Relaxed point defects in ZnSnP2 (I-42d)

Each is one defect in a periodic cell, named by the atoms that it adds and removes. Nearby atoms may have rearranged, and its site needn't be the most stable one. Unless it was free, the lattice is the bulk crystal's, which may come from another functional.

One Zn vacancy (P32Sn16Zn15), relaxed in r2SCAN+rVV10:
63
Lattice="-11.2565 0 0 0 -11.2565 0 16.8848 16.8848 11.2913" pbc="T T T"
Sn -8.496 -8.485 0.034
Sn -2.761 -2.771 0.034
Zn -5.628 0 0.005
P -1.176 -1.286 1.293
P 1.176 1.286 1.293
P -1.275 -7.051 1.4
P -6.914 -7.044 1.403
P -4.342 -4.213 1.403
P 1.275 -4.206 1.4
P -6.926 -1.403 1.411
P -4.33 1.403 1.411
Sn -2.807 -5.634 2.807
Sn 2.807 -5.623 2.807
Zn -5.635 -2.81 2.814
Zn -0.039 -2.758 2.767
Sn -2.77 -0.046 2.778
Sn 2.77 0.046 2.778
Zn -5.622 2.81 2.814
Zn 0.039 2.758 2.767
P -1.402 -4.081 4.217
P 4.217 -4.093 4.232
P -4.219 -1.537 4.227
P 1.406 -1.532 4.216
P -1.406 1.532 4.216
P 4.219 1.537 4.227
P -4.217 4.093 4.232
P 1.402 4.081 4.217
Zn 2.806 -2.806 5.644
Sn 0 0 5.635
Sn 5.628 0 5.643
Zn -2.806 2.806 5.644
Zn 2.822 2.822 5.642
Sn 0 5.628 5.643
Zn 8.435 8.435 5.642
Sn 5.628 5.628 5.65
P 1.535 1.411 7.054
P 7.165 1.409 7.058
P 4.097 4.222 7.069
P 9.708 4.226 7.07
P 1.548 7.03 7.07
P 7.16 7.035 7.069
P 4.092 9.848 7.058
P 9.721 9.845 7.054
Sn 11.262 2.821 8.478
Sn 5.674 2.858 8.507
Zn 8.386 5.591 8.518
Zn 2.87 5.665 8.518
Sn 5.583 8.399 8.507
Sn 11.251 8.435 8.478
Zn 2.818 11.263 8.472
Zn 8.438 11.25 8.472
P 12.679 4.353 9.887
P 9.834 6.903 9.887
P 7.031 9.959 9.875
P 12.672 9.971 9.883
P 9.841 12.542 9.883
P 4.225 12.554 9.875
P 6.914 4.452 9.99
P 4.342 6.805 9.99
Sn 14.114 8.389 11.252
Zn 5.628 11.257 11.281
Zn 11.257 11.257 11.289
Sn 8.399 14.124 11.252
